Relaxed crystal structures

SrInGeH (P3m1), relaxed in r2SCAN+rVV10:
{"group": "P3m1", "cell": {"a": 4.42, "c": 5.094}, "sites": [["Sr", "1a", 0, 0, 0], ["In", "1b", "1/3", "2/3", 0.4614], ["Ge", "1c", "2/3", "1/3", 0.5985], ["H", "1b", "1/3", "2/3", 0.0818]]}

KGeSiH (P3m1), relaxed in r2SCAN+rVV10:
{"group": "P3m1", "cell": {"a": 3.976, "c": 5.902}, "sites": [["K", "1a", 0, 0, 0], ["Si", "1b", "1/3", "2/3", 0.4375], ["Ge", "1c", "2/3", "1/3", 0.5748], ["H", "1b", "1/3", "2/3", 0.176]]}

MgGeTe2 (P-3m1), relaxed in r2SCAN+rVV10:
{"group": "P-3m1", "cell": {"a": 4.218, "c": 6.93}, "sites": [["Mg", "1a", 0, 0, 0], ["Ge", "1b", 0, 0, 0.5], ["Te", "2d", "1/3", "2/3", 0.2456]]}

BaTlGeH (P3m1), relaxed in r2SCAN+rVV10:
{"group": "P3m1", "cell": {"a": 4.591, "c": 5.292}, "sites": [["Ba", "1a", 0, 0, 0], ["Tl", "1b", "1/3", "2/3", 0.4579], ["Ge", "1c", "2/3", "1/3", 0.5801], ["H", "1b", "1/3", "2/3", 0.0677]]}

K2PtGe (P-3m1), relaxed in r2SCAN:
{"group": "P-3m1", "cell": {"a": 5.7, "c": 4.655}, "sites": [["K", "2d", "1/3", "2/3", 0.1982], ["Pt", "1a", 0, 0, 0], ["Ge", "1b", 0, 0, 0.5]]}

CsRbPtGe (P3m1), relaxed in r2SCAN+rVV10:
{"group": "P3m1", "cell": {"a": 6.036, "c": 4.663}, "sites": [["Rb", "1a", 0, 0, 0.19], ["Pt", "1b", "1/3", "2/3", -0.0097], ["Ge", "1b", "1/3", "2/3", 0.4897], ["Cs", "1c", "2/3", "1/3", 0.8065]]}

CsRbPtGe (Ama2), relaxed in r2SCAN+rVV10:
{"group": "Ama2", "cell": {"a": 6.676, "b": 7.127, "c": 11.659}, "sites": [["Pt", "4a", 0, 0, 0], ["Ge", "4b", 0.25, 0.1935, -0.0805], ["Cs", "4b", 0.25, 0.6363, 0.1057], ["Rb", "4b", 0.25, 0.675, 0.7843]]}

CsRbIrGe (P3m1), relaxed in r2SCAN:
{"group": "P3m1", "cell": {"a": 6.044, "c": 4.648}, "sites": [["Rb", "1a", 0, 0, 0.2], ["Ir", "1b", "1/3", "2/3", -0.0176], ["Ge", "1b", "1/3", "2/3", 0.4816], ["Cs", "1c", "2/3", "1/3", 0.8229]]}

CsRbPtGe (P21/m), relaxed in r2SCAN+rVV10:
{"group": "P2_1/m", "cell": {"a": 10.477, "b": 6.003, "c": 4.66, "beta": 89.27}, "sites": [["Pt", "2e", 0.2421, 0.25, -0.0161], ["Ge", "2e", 0.2395, 0.25, 0.4838], ["Cs", "2e", 0.5842, 0.25, 0.2079], ["Rb", "2e", 0.9181, 0.25, 0.8183]]}

CsRbPtGe (R3m), relaxed in r2SCAN+rVV10:
{"group": "R3m", "cell": {"a": 4.255, "c": 31.487}, "sites": [["Cs", "3a", 0, 0, 0.0965], ["Rb", "3a", 0, 0, 0.9281], ["Pt", "3a", 0, 0, 0.3429], ["Ge", "3a", 0, 0, 0.677]]}

RbKPtGe (P3m1), relaxed in r2SCAN+rVV10:
{"group": "P3m1", "cell": {"a": 5.778, "c": 4.652}, "sites": [["Rb", "1a", 0, 0, 0.2], ["Pt", "1b", "1/3", "2/3", 0.0051], ["Ge", "1b", "1/3", "2/3", 0.5057], ["K", "1c", "2/3", "1/3", 0.8088]]}
